Relaxed structures from a DFT study of the step O-H* + Hf(MeCp)2Me(OMe) → O-Hf(MeCp)2(OMe)* + CH4 on α-cristobalite SiO2(101) with 4.9 single silanols per nm²

They can include metastable forms, forms that only their symmetry keeps from distorting, and reference structures, such as a clean host or a free molecule. Many lattices were held, and may come from another functional. Learned potentials proposed many of the starting structures, and made any amorphous part.

A slab (13 C, 32 H, 1 Hf, 65 O and 32 Si atoms), relaxed in r2SCAN+rVV10 with the first 40 atoms held:
143
Lattice="12.8567 0 0 -2.0524 12.6918 0 0 0 23" pbc="T T F"
H 7.08 2.814 4.75
H 3.353 5.987 4.75
H -0.375 9.16 4.75
H 8.755 12.333 4.75
H 1.73 0.184 5.224
H 10.859 3.357 5.224
H 7.132 6.53 5.224
H 3.405 9.703 5.224
O 5.86 1.102 6.082
Si 6.589 2.542 6.105
O 2.133 4.275 6.082
Si 2.862 5.715 6.105
O 11.262 7.448 6.082
Si -0.866 8.888 6.105
O 7.535 10.621 6.082
Si 8.264 12.061 6.105
O 9.267 0.518 6.523
O 5.539 3.691 6.523
O 1.812 6.864 6.523
O 10.941 10.037 6.523
Si 2.254 0.295 6.593
O 0 2.816 6.648
Si 11.383 3.467 6.593
O 9.129 5.989 6.648
Si 7.656 6.64 6.593
O 5.402 9.162 6.648
Si 3.929 9.813 6.593
O 1.675 12.335 6.648
O 2.383 1.84 7.04
O 11.512 5.013 7.04
O 7.785 8.186 7.04
O 4.058 11.358 7.04
Si 5.232 0.017 7.095
Si 1.505 3.19 7.095
Si 10.634 6.363 7.095
Si 6.907 9.536 7.095
O 7.806 2.577 7.164
O 4.078 5.75 7.164
O 0.351 8.923 7.164
O 9.481 12.096 7.164
Si 9.11 1.722 7.596
O 10.409 2.681 7.614
Si 5.379 4.89 7.598
O 6.679 5.849 7.616
Si 1.652 8.065 7.609
O 2.954 9.022 7.615
Si 10.775 11.236 7.599
O -0.773 12.187 7.619
O 5.256 0.644 8.578
O 1.544 3.831 8.576
O 10.677 7.013 8.569
O 6.875 10.184 8.581
O 8.951 1.145 9.094
O 5.201 4.269 9.08
O 1.481 7.499 9.116
O 10.519 10.655 9.083
Si 4.617 0.417 10.038
O 0.132 2.136 9.989
Si 0.892 3.566 10.022
O 9.202 5.351 9.956
Si 10.001 6.759 10.005
O 5.466 8.551 10.059
Si 6.254 9.968 10.058
O 1.808 11.681 10.076
O 3.587 1.627 10.345
O 8.983 7.962 10.344
O -0.142 4.76 10.363
O 5.259 11.168 10.479
Si 9.452 1.38 10.613
Si 5.697 4.506 10.602
Si 11.074 10.826 10.594
Si 1.948 7.7 10.659
O -0.315 10.175 10.69
O 10.913 0.752 10.883
O 7.169 3.894 10.869
O 5.812 6.08 10.913
O 3.418 7.083 10.919
O 9.583 2.951 10.976
O -1.634 12.386 10.988
O 5.788 0.5 11.147
Si 12.471 1.085 11.118
Si 8.713 4.304 11.097
O 11.156 6.753 11.139
Si 4.974 7.443 11.14
O 2.05 9.257 11.07
O 7.468 9.976 11.131
Si 1.176 10.62 11.134
O 2.047 3.591 11.158
Si 3.381 2.74 11.504
Si -0.376 5.895 11.497
Si 8.762 9.085 11.49
O 8.394 0.645 11.575
O 4.659 3.737 11.581
O 0.893 6.892 11.591
O 10.058 10.05 11.593
Si 5.057 12.345 11.585
O -0.137 1.745 12.592
O 8.926 4.992 12.563
O 5.242 7.979 12.649
O 1.08 11.243 12.614
H 0.78 1.703 12.901
O 3.069 2.048 12.936
H 9.831 4.946 12.907
O -0.729 5.178 12.921
H 6.177 8.06 12.888
O 8.396 8.352 12.904
H 8.747 7.463 13.034
H 6.901 2.341 13.123
H -0.346 4.306 13.073
H 1.789 11.714 13.09
O 4.817 11.81 13.069
H 3.713 1.44 13.351
H 3.05 9.247 13.552
H 9.09 1.018 13.974
C 7.108 2.037 14.141
H 4.785 3.461 14.257
O 4.447 0.088 14.51
H 5.64 9.585 14.467
C 8.272 1.353 14.595
C 2.745 9.231 14.599
H 1.727 9.618 14.667
H 2.45 0.521 14.812
H 2.728 8.182 14.911
Hf 4.358 12.413 14.911
C 6.28 2.298 15.254
C 5.033 3.116 15.26
C 5.104 10.04 15.285
C 1.218 12.674 15.297
C 3.7 10.004 15.447
H 0.911 11.629 15.406
H 4.172 2.57 15.652
H 5.176 3.999 15.891
C 8.146 1.168 15.985
H 3.42 0.411 16.295
C 5.664 10.833 16.311
C 6.896 1.711 16.387
H 6.717 11.031 16.45
H 8.868 0.692 16.631
C 3.399 10.784 16.597
H 2.41 10.947 17.003
C 4.603 11.29 17.134
H 6.513 1.749 17.399
H 4.698 11.912 18.013

A slab (13 C, 32 H, 1 Hf, 65 O and 32 Si atoms), relaxed in rev-vdW-DF2 with the first 40 atoms held:
143
Lattice="12.8567 0 0 -2.0524 12.6918 0 0 0 23" pbc="T T F"
H 7.08 2.814 4.75
H 3.353 5.987 4.75
H -0.375 9.16 4.75
H 8.755 12.333 4.75
H 1.73 0.184 5.224
H 10.859 3.357 5.224
H 7.132 6.53 5.224
H 3.405 9.703 5.224
O 5.86 1.102 6.082
Si 6.589 2.542 6.105
O 2.133 4.275 6.082
Si 2.862 5.715 6.105
O 11.262 7.448 6.082
Si -0.866 8.888 6.105
O 7.535 10.621 6.082
Si 8.264 12.061 6.105
O 9.267 0.518 6.523
O 5.539 3.691 6.523
O 1.812 6.864 6.523
O 10.941 10.037 6.523
Si 2.254 0.295 6.593
O 0 2.816 6.648
Si 11.383 3.467 6.593
O 9.129 5.989 6.648
Si 7.656 6.64 6.593
O 5.402 9.162 6.648
Si 3.929 9.813 6.593
O 1.675 12.335 6.648
O 2.383 1.84 7.04
O 11.512 5.013 7.04
O 7.785 8.186 7.04
O 4.058 11.358 7.04
Si 5.232 0.017 7.095
Si 1.505 3.19 7.095
Si 10.634 6.363 7.095
Si 6.907 9.536 7.095
O 7.806 2.577 7.164
O 4.078 5.75 7.164
O 0.351 8.923 7.164
O 9.481 12.096 7.164
Si 9.111 1.717 7.618
O 10.418 2.681 7.646
Si 5.38 4.885 7.62
O 6.688 5.85 7.647
Si 1.653 8.06 7.631
O 2.963 9.023 7.647
Si 10.776 11.231 7.622
O -0.764 12.188 7.65
O 5.258 0.651 8.592
O 1.549 3.842 8.586
O 10.681 7.024 8.58
O 6.873 10.196 8.594
O 8.936 1.126 9.123
O 5.191 4.249 9.109
O 1.467 7.481 9.146
O 10.506 10.639 9.113
O 0.141 2.115 10.005
Si 0.887 3.567 10.039
O 9.204 5.333 9.971
Si 9.994 6.762 10.021
Si 4.613 0.417 10.061
O 5.469 8.535 10.079
Si 6.246 9.972 10.081
O 1.819 11.66 10.106
O 3.556 1.622 10.365
O -0.177 4.754 10.372
O 8.951 7.962 10.353
O 5.227 11.166 10.511
Si 9.467 1.355 10.649
Si 5.712 4.479 10.639
Si 11.088 10.797 10.631
Si 1.96 7.668 10.697
O -0.298 10.117 10.709
O 10.929 0.692 10.904
O 7.187 3.834 10.899
O 3.434 7.02 10.939
O 9.636 2.934 11.018
O 5.866 6.061 10.955
O -1.586 12.364 11.037
Si 8.732 4.282 11.133
O 2.095 9.232 11.126
O 5.782 0.531 11.189
Si 12.49 1.062 11.154
O 2.039 3.619 11.194
O 11.147 6.779 11.176
Si 4.992 7.419 11.178
O 7.463 10.005 11.171
Si 1.191 10.593 11.179
Si 3.367 2.736 11.545
Si -0.394 5.884 11.533
Si 8.747 9.078 11.528
O 8.406 0.634 11.638
O 4.668 3.721 11.641
Si 5.044 12.347 11.636
O 0.9 6.865 11.651
O 10.069 10.027 11.652
O -0.135 1.744 12.637
O 8.937 4.985 12.61
O 5.245 7.963 12.7
O 1.062 11.216 12.669
H 9.856 4.945 12.949
H 6.193 8.041 12.941
O 8.353 8.324 12.941
H 0.793 1.706 12.952
O 3.028 2.037 12.984
O -0.779 5.145 12.956
H -0.405 4.255 13.095
H 8.704 7.421 13.062
O 4.785 11.816 13.133
H 6.84 2.372 13.21
H 1.763 11.703 13.164
H 3.672 1.416 13.41
H 3 9.16 13.679
H 9.056 1.044 14.028
C 7.06 2.056 14.231
H 4.637 3.373 14.391
H 5.592 9.567 14.522
O 4.399 0.084 14.585
C 8.236 1.371 14.667
C 2.692 9.205 14.733
H 1.672 9.615 14.78
H 2.387 0.501 14.906
Hf 4.328 12.419 14.985
H 2.652 8.165 15.102
C 6.24 2.304 15.362
C 4.998 3.136 15.4
C 5.07 10.035 15.352
C 1.178 12.682 15.4
C 3.665 10 15.547
H 0.887 11.628 15.557
H 5.214 4.092 15.908
H 4.18 2.65 15.954
C 8.127 1.169 16.061
H 3.391 0.463 16.386
C 5.658 10.836 16.365
C 6.875 1.705 16.485
H 6.723 11.03 16.482
H 8.866 0.689 16.699
C 3.39 10.792 16.703
H 2.405 10.958 17.137
C 4.611 11.297 17.214
H 6.501 1.732 17.509
H 4.727 11.924 18.097

A slab (13 C, 32 H, 1 Hf, 65 O and 32 Si atoms), relaxed in PBEsol with the first 40 atoms held:
143
Lattice="12.8567 0 0 -2.0524 12.6918 0 0 0 23" pbc="T T F"
H 7.08 2.814 4.75
H 3.353 5.987 4.75
H -0.375 9.16 4.75
H 8.755 12.333 4.75
H 1.73 0.184 5.224
H 10.859 3.357 5.224
H 7.132 6.53 5.224
H 3.405 9.703 5.224
O 5.86 1.102 6.082
Si 6.589 2.542 6.105
O 2.133 4.275 6.082
Si 2.862 5.715 6.105
O 11.262 7.448 6.082
Si -0.866 8.888 6.105
O 7.535 10.621 6.082
Si 8.264 12.061 6.105
O 9.267 0.518 6.523
O 5.539 3.691 6.523
O 1.812 6.864 6.523
O 10.941 10.037 6.523
Si 2.254 0.295 6.593
O 0 2.816 6.648
Si 11.383 3.467 6.593
O 9.129 5.989 6.648
Si 7.656 6.64 6.593
O 5.402 9.162 6.648
Si 3.929 9.813 6.593
O 1.675 12.335 6.648
O 2.383 1.84 7.04
O 11.512 5.013 7.04
O 7.785 8.186 7.04
O 4.058 11.358 7.04
Si 5.232 0.017 7.095
Si 1.505 3.19 7.095
Si 10.634 6.363 7.095
Si 6.907 9.536 7.095
O 7.806 2.577 7.164
O 4.078 5.75 7.164
O 0.351 8.923 7.164
O 9.481 12.096 7.164
Si 9.113 1.72 7.615
O 10.417 2.681 7.635
Si 5.382 4.888 7.614
O 6.685 5.852 7.636
Si 1.655 8.063 7.628
O 2.961 9.024 7.635
Si 10.776 11.234 7.616
O -0.765 12.187 7.639
O 5.244 0.632 8.594
O 1.552 3.83 8.586
O 10.694 7.018 8.574
O 6.863 10.186 8.595
O 8.954 1.16 9.133
O 5.213 4.263 9.106
O 10.498 10.669 9.113
O 1.489 7.507 9.152
O 9.196 5.34 9.947
O 0.158 2.102 10.005
Si 0.898 3.551 10.038
Si 10 6.754 10.006
Si 4.618 0.413 10.071
O 5.434 8.566 10.091
Si 6.247 9.977 10.087
O 1.822 11.665 10.149
O 8.967 7.959 10.323
O 3.572 1.621 10.378
O -0.167 4.734 10.366
O 5.263 11.188 10.535
Si 5.698 4.513 10.641
Si 11.059 10.813 10.635
Si 9.456 1.4 10.665
Si 1.938 7.691 10.714
O -0.324 10.154 10.7
O 7.174 3.906 10.95
O 5.818 6.095 10.945
O 10.918 0.763 10.952
O 9.599 2.973 11.044
O 3.413 7.078 11.005
Si 8.724 4.334 11.143
O -1.641 12.368 11.08
O 5.801 0.544 11.174
Si 12.487 1.092 11.177
O 2.047 3.611 11.189
O 11.149 6.76 11.157
Si 4.976 7.46 11.2
O 2.032 9.243 11.171
O 7.469 9.979 11.163
Si 1.152 10.615 11.208
Si 3.377 2.739 11.546
Si -0.398 5.864 11.516
Si 8.75 9.051 11.51
O 4.661 3.739 11.63
O 0.884 6.851 11.639
O 10.056 10.013 11.645
Si 5.052 12.369 11.646
O 8.404 0.664 11.651
O -0.096 1.799 12.637
O 8.984 5.078 12.588
O 5.301 7.991 12.709
O 0.995 11.229 12.688
H 0.851 1.794 12.905
H 9.925 5.046 12.879
O -0.803 5.122 12.929
H 6.264 8.081 12.898
O 8.354 8.261 12.899
O 3.037 2.054 12.989
H -0.475 4.206 13.03
H 8.657 7.33 12.953
O 4.765 11.855 13.143
H 1.663 11.735 13.226
H 3.636 1.364 13.391
H 6.542 2.449 13.363
H 8.812 1.127 13.962
H 2.354 8.987 14.061
C 6.821 2.072 14.35
H 4.924 9.375 14.354
O 4.272 0.063 14.497
H 2.215 0.206 14.7
C 8.029 1.395 14.673
H 4.1 2.887 14.881
H 1.212 9.993 14.972
Hf 4.192 12.392 14.971
C 2.112 9.366 15.066
C 4.618 9.929 15.245
C 3.116 0.062 15.322
C 6.057 2.219 15.54
C 4.812 3.018 15.711
H 5.068 4.092 15.742
H 1.843 8.496 15.694
C 3.277 10.077 15.664
H 0.951 11.794 15.859
C 7.998 1.075 16.047
H 3.161 0.877 16.067
C 5.46 10.647 16.134
H 6.548 10.711 16.073
H 8.776 0.552 16.603
C 6.767 1.563 16.576
H 4.303 2.779 16.658
C 3.293 10.913 16.823
C 4.636 11.234 17.13
H 2.42 11.216 17.407
H 6.442 1.503 17.617
H 4.973 11.837 17.972
